Relaxed structures: P21/c Pd7Se2(001) on R-3m PtCoO2(0001)

3 cells of Pd7Se2(001) on 13 of PtCoO2(0001), with [110] along [41-50]; the film is strained by +4.4% and −4.6% in the plane and +0.7% along its normal. The learned potential PET-MAD placed the film on the substrate, for up to three pairs of terminations. DFT then relaxed up to 6 Å on each side of the interface, with the rest of the substrate held and the rest of the film rigid, and the same atoms of each slab alone.

The interface (26 Co, 52 O, 63 Pd, 26 Pt and 18 Se atoms), relaxed in r2SCAN+rVV10:
185
Lattice="-1.4077 7.3145 0 -11.2614 -4.8763 0 0 0 38.4" pbc="T T F"
O -9.851 -4.064 6.596
O -11.259 -1.626 6.596
O -8.444 -1.626 6.596
O -5.628 -1.626 6.596
O -9.851 0.813 6.596
O -7.036 0.813 6.596
O -4.221 0.813 6.596
O -1.405 0.813 6.596
O -8.444 3.251 6.596
O -5.628 3.251 6.596
O -2.813 3.251 6.596
O -4.221 5.689 6.596
O -1.405 5.689 6.596
Co -11.26 -3.252 7.466
Co -8.444 -3.252 7.466
Co -9.852 -0.814 7.466
Co -7.037 -0.814 7.466
Co -4.221 -0.814 7.466
Co -11.26 1.625 7.466
Co -8.444 1.625 7.466
Co -5.629 1.625 7.466
Co -2.814 1.625 7.466
Co -7.037 4.063 7.466
Co -4.221 4.063 7.466
Co -1.406 4.063 7.466
Co -2.814 6.501 7.466
O -9.852 -2.44 8.463
O -7.037 -2.44 8.463
O -11.26 -0.002 8.463
O -8.444 -0.002 8.463
O -5.629 -0.002 8.463
O -2.814 -0.002 8.463
O -12.667 2.436 8.463
O -9.852 2.436 8.463
O -7.037 2.436 8.463
O -4.221 2.436 8.463
O -1.406 2.436 8.463
O -5.629 4.874 8.463
O -2.814 4.874 8.463
Pt -9.854 -2.44 10.433
Pt -7.039 -2.44 10.433
Pt -11.262 -0.001 10.433
Pt -8.447 -0.001 10.433
Pt -5.631 -0.001 10.433
Pt -2.816 -0.001 10.433
Pt -9.854 2.437 10.433
Pt -7.039 2.437 10.433
Pt -4.223 2.437 10.433
Pt -1.408 2.437 10.433
Pt -5.631 4.875 10.433
Pt -2.816 4.875 10.433
Pt -1.408 7.313 10.433
O -9.858 -2.434 12.434
O -7.041 -2.441 12.435
O -11.262 -0.001 12.437
O -8.454 -0.003 12.431
O -5.629 0 12.429
O -2.816 0 12.437
O -0.003 -0.002 12.433
O -9.851 2.435 12.435
O -7.044 2.446 12.434
O -4.227 2.442 12.437
O -1.41 2.438 12.436
O -5.628 4.87 12.435
O -2.814 4.873 12.435
Co -9.855 -4.06 13.395
Co -11.267 -1.624 13.408
Co -8.451 -1.626 13.402
Co -5.627 -1.629 13.398
Co -9.852 0.809 13.406
Co -7.046 0.816 13.389
Co -4.224 0.815 13.402
Co -1.408 0.814 13.404
Co -8.447 3.251 13.411
Co -5.636 3.252 13.409
Co -2.816 3.253 13.41
Co -4.223 5.682 13.4
Co -1.41 5.682 13.406
O -7.023 -0.803 14.333
O -4.218 -0.814 14.346
O -11.25 1.628 14.343
O -5.66 1.62 14.341
O -11.258 -3.247 14.361
O -8.455 -3.247 14.355
O -9.863 -0.822 14.376
O -8.445 1.623 14.383
O -2.811 1.635 14.365
O -7.045 4.06 14.379
O -4.221 4.059 14.382
O -1.417 4.063 14.378
O -2.824 6.493 14.36
Pt -11.284 -3.293 16.424
Pt -8.467 -3.283 16.42
Pt -6.998 -0.894 16.361
Pt -4.272 -0.785 16.405
Pt -11.235 1.62 16.379
Pt -5.618 1.596 16.385
Pt -2.845 1.613 16.438
Pt -2.907 6.518 16.402
Pt -9.967 -0.842 16.452
Pt -8.415 1.466 16.472
Pt -7.125 3.99 16.464
Pt -4.348 4.121 16.464
Pt -1.47 4.064 16.496
Pd -7.938 -1.757 18.545
Pd -1.299 6.046 18.515
Pd -4.417 1.877 18.589
Pd -9.886 2.689 18.66
Pd -2.398 0.13 18.754
Se -8.361 0.721 18.775
Se -0.262 1.321 18.755
Se -4.932 4.334 18.774
Pd -4.999 -0.896 18.865
Pd -10.498 -0.476 18.997
Pd -1.795 3.213 18.992
Pd -7.309 3.736 19.073
Pd -6.418 1.181 20.141
Pd -9.729 -2.854 20.222
Pd -3.184 5.25 20.21
Pd -7.069 -1.308 20.935
Pd -11.947 2.002 20.907
Pd -4.066 2.843 20.999
Pd -9.129 1.507 21.15
Pd -4.317 -1.779 21.48
Pd -1.053 2.312 21.525
Se -4.432 0.61 21.718
Se -9.127 3.87 21.725
Se -1.106 4.7 21.707
Pd -9.891 -0.927 22.072
Pd -1.974 -0.151 22.103
Pd -6.724 3.097 22.076
Pd -9.864 -3.607 22.898
Pd -6.592 0.472 22.874
Pd -3.246 4.511 22.907
Pd -11.231 1.06 23.549
Pd -6.555 -2.184 23.575
Pd -3.279 1.869 23.562
Se -8.776 0.241 23.941
Se -0.799 1.053 23.941
Se -5.491 4.304 23.941
Pd -4.091 -0.617 24.32
Pd -8.783 2.634 24.32
Pd -0.806 3.447 24.32
Pd -9.133 -1.952 24.833
Pd -5.849 2.112 24.833
Pd -2.564 6.175 24.833
Pd -10.169 -4.397 25.63
Pd -6.885 -0.333 25.63
Pd -3.6 3.73 25.63
Pd -10.242 0.454 26.138
Pd -2.266 1.267 26.138
Pd -6.958 4.517 26.138
Se -4.676 0.589 26.449
Se -9.368 3.84 26.449
Se -1.391 4.653 26.449
Pd -11.245 -2.373 27.105
Pd -7.961 1.691 27.105
Pd -4.676 5.755 27.105
Pd -8.632 -1.38 27.622
Pd -5.348 2.683 27.622
Pd -2.063 6.747 27.622
Pd -5.924 -0.571 28.143
Pd -10.617 2.68 28.143
Pd -2.64 3.493 28.143
Pd -11.325 -0.021 28.641
Pd -3.348 0.791 28.641
Pd -8.04 4.042 28.641
Se -8.839 0.565 29.154
Se -0.862 1.377 29.154
Se -5.555 4.628 29.154
Pd -9.902 -2.534 29.948
Pd -6.618 1.53 29.948
Pd -3.333 5.593 29.948
Pd -7.523 -1.089 30.378
Pd -12.216 2.162 30.378
Pd -4.239 2.975 30.378
Pd -4.719 -0.808 30.582
Pd -9.412 2.443 30.582
Pd -1.435 3.255 30.582
Pd -10.487 -0.031 31.183
Pd -2.51 0.782 31.183
Pd -7.203 4.032 31.183
Se -8.207 -2.866 31.825
Se -4.923 1.197 31.825
Se -1.638 5.261 31.825

The strained slab of P21/c Pd7Se2(001) alone (63 Pd and 18 Se atoms), relaxed in r2SCAN+rVV10:
81
Lattice="-1.4077 7.3145 0 -11.2614 -4.8763 0 0 0 26.88" pbc="T T F"
Se -0.609 1.415 6.619
Pd -8.023 -2.052 6.763
Pd -4.214 2.236 6.814
Pd -12.242 1.679 6.929
Se -8.287 0.398 7.013
Se -5.159 4.482 7.11
Pd -9.61 2.507 7.521
Pd -4.816 -0.607 7.676
Pd -1.612 3.471 7.655
Pd -10.403 -0.05 8.137
Pd -2.368 0.847 8.172
Pd -7.318 4.132 8.224
Pd -10.184 -2.828 8.271
Pd -6.539 1.518 8.297
Pd -3.336 5.523 8.358
Pd -7.589 -0.886 9.111
Pd -4.504 3.189 9.261
Pd -12.531 2.227 9.446
Se -8.014 -3.295 9.55
Se -4.389 0.775 9.742
Se -1.093 4.75 9.76
Pd -9.036 1.593 10.097
Pd -4.482 -1.687 10.168
Pd -1.078 2.33 10.159
Pd -9.922 -1.058 10.642
Pd -6.748 3.037 10.74
Pd -2.14 -0.228 10.757
Pd -6.452 0.413 11.176
Pd -3.15 4.488 11.19
Pd -9.746 -3.679 11.254
Pd -6.941 -2.206 11.553
Pd -11.328 1.026 11.837
Pd -3.465 1.913 11.797
Se -8.739 0.267 12.321
Se -0.762 1.08 12.321
Se -5.454 4.331 12.321
Pd -4.054 -0.59 12.701
Pd -8.746 2.661 12.701
Pd -0.769 3.474 12.701
Pd -9.096 -1.925 13.213
Pd -5.811 2.139 13.213
Pd -2.527 6.202 13.213
Pd -10.132 -4.37 14.011
Pd -6.848 -0.306 14.011
Pd -3.563 3.757 14.011
Pd -10.205 0.481 14.519
Pd -2.228 1.293 14.519
Pd -6.921 4.544 14.519
Se -4.639 0.616 14.829
Se -9.331 3.867 14.829
Se -1.354 4.68 14.829
Pd -11.208 -2.346 15.486
Pd -7.923 1.718 15.486
Pd -4.639 5.781 15.486
Pd -8.595 -1.353 16.003
Pd -5.311 2.71 16.003
Pd -2.026 6.774 16.003
Pd -5.887 -0.544 16.524
Pd -10.579 2.707 16.524
Pd -2.603 3.52 16.524
Pd -11.287 0.005 17.022
Pd -3.31 0.818 17.022
Pd -8.003 4.069 17.022
Se -8.802 0.591 17.535
Se -0.825 1.404 17.535
Se -5.518 4.655 17.535
Pd -9.865 -2.507 18.329
Pd -6.581 1.556 18.329
Pd -3.296 5.62 18.329
Pd -7.486 -1.062 18.759
Pd -12.178 2.189 18.759
Pd -4.202 3.002 18.759
Pd -4.682 -0.781 18.962
Pd -9.374 2.47 18.962
Pd -1.398 3.282 18.962
Pd -10.45 -0.004 19.564
Pd -2.473 0.808 19.564
Pd -7.165 4.059 19.564
Se -8.17 -2.84 20.206
Se -4.886 1.224 20.206
Se -1.601 5.288 20.206

The interface (26 Co, 52 O, 63 Pd, 26 Pt and 18 Se atoms), relaxed in r2SCAN+rVV10:
185
Lattice="-1.4077 7.3145 0 -11.2614 -4.8763 0 0 0 38.4" pbc="T T F"
O -9.851 -4.064 6.719
O -11.259 -1.626 6.719
O -8.444 -1.626 6.719
O -5.628 -1.626 6.719
O -9.851 0.813 6.719
O -7.036 0.813 6.719
O -4.221 0.813 6.719
O -1.405 0.813 6.719
O -8.444 3.251 6.719
O -5.628 3.251 6.719
O -2.813 3.251 6.719
O -4.221 5.689 6.719
O -1.405 5.689 6.719
Co -11.26 -3.252 7.589
Co -8.444 -3.252 7.589
Co -9.852 -0.814 7.589
Co -7.037 -0.814 7.589
Co -4.221 -0.814 7.589
Co -11.26 1.625 7.589
Co -8.444 1.625 7.589
Co -5.629 1.625 7.589
Co -2.814 1.625 7.589
Co -7.037 4.063 7.589
Co -4.221 4.063 7.589
Co -1.406 4.063 7.589
Co -2.814 6.501 7.589
O -9.852 -2.44 8.586
O -7.037 -2.44 8.586
O -11.26 -0.002 8.586
O -8.444 -0.002 8.586
O -5.629 -0.002 8.586
O -2.814 -0.002 8.586
O -12.667 2.436 8.586
O -9.852 2.436 8.586
O -7.037 2.436 8.586
O -4.221 2.436 8.586
O -1.406 2.436 8.586
O -5.629 4.874 8.586
O -2.814 4.874 8.586
Pt -9.854 -2.44 10.556
Pt -7.039 -2.44 10.556
Pt -11.262 -0.001 10.556
Pt -8.447 -0.001 10.556
Pt -5.631 -0.001 10.556
Pt -2.816 -0.001 10.556
Pt -9.854 2.437 10.556
Pt -7.039 2.437 10.556
Pt -4.223 2.437 10.556
Pt -1.408 2.437 10.556
Pt -5.631 4.875 10.556
Pt -2.816 4.875 10.556
Pt -1.408 7.313 10.556
O -9.853 -2.438 12.567
O -7.046 -2.439 12.557
O -11.254 -0.008 12.567
O -8.449 -0.009 12.567
O -5.634 -0.004 12.553
O -2.811 -0.007 12.551
O -12.663 2.432 12.557
O -9.855 2.427 12.558
O -7.035 2.428 12.552
O -4.216 2.435 12.552
O -1.4 2.438 12.562
O -5.633 4.871 12.554
O -2.811 4.871 12.555
Co -9.847 -4.073 13.529
Co -11.258 -1.628 13.546
Co -8.444 -1.631 13.543
Co -5.634 -1.628 13.521
Co -9.849 0.809 13.542
Co -7.039 0.804 13.527
Co -4.22 0.804 13.513
Co -1.406 0.806 13.518
Co -8.442 3.241 13.519
Co -5.628 3.245 13.514
Co -2.815 3.248 13.528
Co -4.223 5.68 13.516
Co -1.403 5.681 13.527
O -11.265 -3.263 14.487
O -8.427 -3.278 14.486
O -9.853 -0.807 14.522
O -7.028 -0.81 14.496
O -4.225 -0.816 14.474
O -11.26 1.618 14.498
O -8.44 1.625 14.498
O -5.622 1.609 14.463
O -2.817 1.615 14.467
O -7.037 4.057 14.455
O -4.221 4.061 14.481
O -1.417 4.066 14.505
O -2.815 6.484 14.462
Pt -11.235 -3.326 16.538
Pt -2.81 1.57 16.535
Pt -5.631 1.675 16.502
Pt -7.041 4.112 16.516
Pt -2.763 6.459 16.501
Pt -8.452 -3.16 16.561
Pt -4.173 -0.859 16.551
Pt -9.859 -0.8 16.625
Pt -6.962 -0.786 16.591
Pt -11.196 1.622 16.575
Pt -8.411 1.664 16.595
Pt -4.154 4.033 16.562
Pt -1.38 3.975 16.572
Se -8.971 -2.107 18.65
Pd -11.72 -1.923 18.823
Se -5.777 2.128 18.777
Se -2.648 6.697 18.813
Pd -10.383 -4.309 18.923
Pd -10.542 0.569 18.918
Pd -3.663 -1.241 19.029
Pd -7.071 4.272 19.024
Pd -2.661 1.378 19.068
Pd -3.948 3.651 19.108
Pd -7.048 -0.774 19.198
Pd -8.146 1.694 19.166
Pd -1.818 4.902 20.166
Pd -9.533 3.716 20.439
Pd -5.035 0.585 20.453
Pd -9.534 -1.061 20.97
Se -1.595 2.622 21.087
Se -5.071 -1.768 21.218
Se -9.86 1.404 21.178
Pd -1.81 -0.007 21.3
Pd -6.374 3.056 21.344
Pd -10.684 -3.461 21.608
Pd -4.135 4.726 21.716
Pd -7.462 0.595 21.781
Pd -3.692 2.101 22.26
Pd -7.171 -2.016 22.372
Pd -11.953 1.216 22.355
Pd -11.876 -1.378 23.128
Pd -4.054 -0.515 23.073
Pd -8.737 2.694 23.064
Se -9.418 -2.2 23.438
Se -5.969 1.857 23.463
Se -2.848 5.952 23.503
Pd -9.47 0.203 23.863
Pd -1.493 1.016 23.863
Pd -6.185 4.267 23.863
Pd -6.535 -0.319 24.375
Pd -11.228 2.932 24.375
Pd -3.251 3.745 24.375
Pd -7.571 -2.764 25.173
Pd -12.264 0.487 25.173
Pd -4.287 1.3 25.173
Pd -10.929 -1.977 25.68
Pd -2.952 -1.164 25.68
Pd -7.644 2.087 25.68
Se -5.362 -1.841 25.991
Se -10.055 1.41 25.991
Se -2.078 2.222 25.991
Pd -8.564 -0.565 26.481
Pd -0.588 0.248 26.481
Pd -5.28 3.498 26.481
Pd -9.207 -3.706 27.119
Pd -5.922 0.358 27.119
Pd -2.638 4.421 27.119
Pd -11.172 0.016 27.699
Pd -3.195 0.829 27.699
Pd -7.887 4.08 27.699
Pd -4.159 -1.695 28.27
Pd -8.852 1.556 28.27
Pd -0.875 2.368 28.27
Se -9.631 -1.851 28.707
Se -6.347 2.213 28.707
Se -3.062 6.276 28.707
Pd -7.376 -0.988 28.93
Pd -12.068 2.263 28.93
Pd -4.091 3.076 28.93
Pd -5.011 0.401 29.972
Pd -9.703 3.651 29.972
Pd -1.726 4.464 29.972
Pd -10.092 -0.028 30.334
Pd -2.115 0.785 30.334
Pd -6.807 4.036 30.334
Pd -10.9 -2.741 30.719
Pd -7.615 1.323 30.719
Pd -4.331 5.386 30.719
Pd -7.52 -1.382 31.471
Pd -12.212 1.869 31.471
Pd -4.236 2.681 31.471
Se -5.119 -1.283 31.705
Se -9.811 1.967 31.705
Se -1.834 2.78 31.705

The strained slab of P21/c Pd7Se2(001) alone (63 Pd and 18 Se atoms), relaxed in r2SCAN+rVV10:
81
Lattice="-1.4077 7.3145 0 -11.2614 -4.8763 0 0 0 26.88" pbc="T T F"
Se -9.142 -1.897 6.768
Se -5.857 2.167 6.768
Se -2.572 6.23 6.768
Pd -10.321 0.192 7.348
Pd -2.344 1.005 7.348
Pd -7.036 4.256 7.348
Pd -11.218 -2.345 7.966
Pd -7.274 -0.909 8.005
Pd -7.934 1.718 7.966
Pd -11.967 2.341 8.005
Pd -3.99 3.154 8.005
Pd -4.649 5.782 7.966
Pd -8.335 -3.338 8.617
Pd -5.051 0.726 8.617
Pd -1.766 4.79 8.617
Se -5.231 -1.611 9.335
Se -9.923 1.64 9.335
Se -1.946 2.453 9.335
Pd -9.632 -0.818 9.796
Pd -1.655 -0.006 9.796
Pd -6.348 3.245 9.796
Pd -10.528 -3.426 10.379
Pd -7.244 0.637 10.379
Pd -3.959 4.701 10.379
Pd -7.147 -2.058 10.795
Pd -11.839 1.193 10.796
Pd -3.863 2.006 10.796
Pd -4.145 -0.611 11.332
Pd -8.838 2.64 11.332
Pd -0.861 3.453 11.332
Se -9.288 -2.177 12.022
Se -6.003 1.887 12.022
Se -2.719 5.95 12.022
Pd -9.433 0.179 12.33
Pd -1.456 0.991 12.33
Pd -6.148 4.242 12.33
Pd -6.498 -0.344 12.842
Pd -11.191 2.907 12.842
Pd -3.214 3.72 12.842
Pd -7.534 -2.789 13.64
Pd -12.227 0.462 13.64
Pd -4.25 1.275 13.64
Pd -10.892 -2.002 14.148
Pd -2.915 -1.189 14.148
Pd -7.607 2.062 14.148
Se -5.325 -1.866 14.458
Se -10.018 1.385 14.458
Se -2.041 2.198 14.458
Pd -8.527 -0.59 14.948
Pd -0.55 0.223 14.948
Pd -5.243 3.474 14.948
Pd -9.17 -3.731 15.586
Pd -5.885 0.333 15.586
Pd -2.601 4.397 15.586
Pd -11.135 -0.009 16.166
Pd -3.158 0.804 16.166
Pd -7.85 4.055 16.166
Pd -4.122 -1.72 16.737
Pd -8.815 1.531 16.737
Pd -0.838 2.344 16.737
Se -9.594 -1.876 17.174
Se -6.31 2.188 17.174
Se -3.025 6.252 17.174
Pd -7.339 -1.012 17.398
Pd -12.031 2.239 17.398
Pd -4.054 3.051 17.398
Pd -4.974 0.376 18.439
Pd -9.666 3.627 18.439
Pd -1.689 4.439 18.439
Pd -10.055 -0.052 18.801
Pd -2.078 0.761 18.801
Pd -6.77 4.011 18.801
Pd -10.863 -2.766 19.186
Pd -7.578 1.298 19.186
Pd -4.294 5.361 19.186
Pd -7.483 -1.407 19.938
Pd -12.175 1.844 19.938
Pd -4.199 2.657 19.938
Se -5.082 -1.308 20.172
Se -9.774 1.943 20.172
Se -1.797 2.755 20.172
